Relaxed crystal structures

Ca2AuPb (P4/mmm), relaxed in r2SCAN:
{"group": "P4/mmm", "cell": {"a": 3.622, "c": 8.058}, "sites": [["Ca", "2g", 0, 0, 0.2219], ["Au", "1c", 0.5, 0.5, 0], ["Pb", "1d", 0.5, 0.5, 0.5]]}

Ca2TlN (Cmcm), relaxed in r2SCAN:
{"group": "Cmcm", "cell": {"a": 3.494, "b": 20.269, "c": 5.002}, "sites": [["Ca", "4c", 0, 0.7193, 0.25], ["Ca", "4c", 0, 0.8783, 0.25], ["Tl", "4c", 0, 0.5425, 0.25], ["N", "4c", 0, 0.3004, 0.25]]}

Ca2PbN (Cmcm), relaxed in r2SCAN:
{"group": "Cmcm", "cell": {"a": 3.561, "b": 20.056, "c": 5.017}, "sites": [["Ca", "4c", 0, 0.7194, 0.25], ["Ca", "4c", 0, 0.8788, 0.25], ["Pb", "4c", 0, 0.5454, 0.25], ["N", "4c", 0, 0.3007, 0.25]]}

Ca2HgN (Cmcm), relaxed in r2SCAN:
{"group": "Cmcm", "cell": {"a": 3.494, "b": 19.658, "c": 4.973}, "sites": [["Ca", "4c", 0, 0.7183, 0.25], ["Ca", "4c", 0, 0.8827, 0.25], ["Hg", "4c", 0, 0.5412, 0.25], ["N", "4c", 0, 0.3022, 0.25]]}

NaCa2N (P-3m1), relaxed in LDA:
{"group": "P-3m1", "cell": {"a": 3.517, "c": 9.238}, "sites": [["Ca", "2d", "1/3", "2/3", 0.1334], ["Na", "1b", 0, 0, 0.5], ["N", "1a", 0, 0, 0]]}

Ca2MgN (R-3m), relaxed in LDA:
{"group": "R-3m", "cell": {"a": 3.454, "c": 25.959}, "sites": [["Ca", "6c", 0, 0, 0.2854], ["Mg", "3b", 0, 0, 0.5], ["N", "3a", 0, 0, 0]]}

Ca2PtPb (P4/mmm), relaxed in LDA:
{"group": "P4/mmm", "cell": {"a": 3.39, "c": 8.141}, "sites": [["Ca", "2g", 0, 0, 0.2078], ["Pt", "1c", 0.5, 0.5, 0], ["Pb", "1d", 0.5, 0.5, 0.5]]}

Ca2AuPb (P4/mmm), relaxed in r2SCAN:
{"group": "P4/mmm", "cell": {"a": 3.616, "c": 16.195}, "sites": [["Ca", "1a", 0, 0, 0], ["Ca", "2g", 0, 0, 0.2215], ["Ca", "1b", 0, 0, 0.5], ["Au", "2h", 0.5, 0.5, 0.1121], ["Pb", "2h", 0.5, 0.5, 0.3601]]}

Ca2TlN (R-3m), relaxed in LDA:
{"group": "R-3m", "cell": {"a": 3.459, "c": 24.758}, "sites": [["Ca", "6c", 0, 0, 0.2831], ["Tl", "3b", 0, 0, 0.5], ["N", "3a", 0, 0, 0]]}

NaCa2N (P63/mmc), relaxed in LDA:
{"group": "P6_3/mmc", "cell": {"a": 3.519, "c": 18.424}, "sites": [["Ca", "4f", "1/3", "2/3", 0.0669], ["Na", "2b", 0, 0, 0.25], ["N", "2a", 0, 0, 0]]}

NaCa2N (P-3m1), relaxed in r2SCAN:
{"group": "P-3m1", "cell": {"a": 3.607, "c": 18.915}, "sites": [["Ca", "2d", "1/3", "2/3", 0.1025], ["Ca", "2c", 0, 0, 0.2337], ["Na", "2d", "1/3", "2/3", 0.5835], ["N", "2d", "1/3", "2/3", 0.8305]]}

NaCa2N (Cmcm), relaxed in r2SCAN:
{"group": "Cmcm", "cell": {"a": 3.554, "b": 24.469, "c": 4.982}, "sites": [["Ca", "4c", 0, 0.7243, 0.25], ["Ca", "4c", 0, 0.855, 0.25], ["Na", "4c", 0, 0.5455, 0.25], ["N", "4c", 0, 0.2922, 0.25]]}
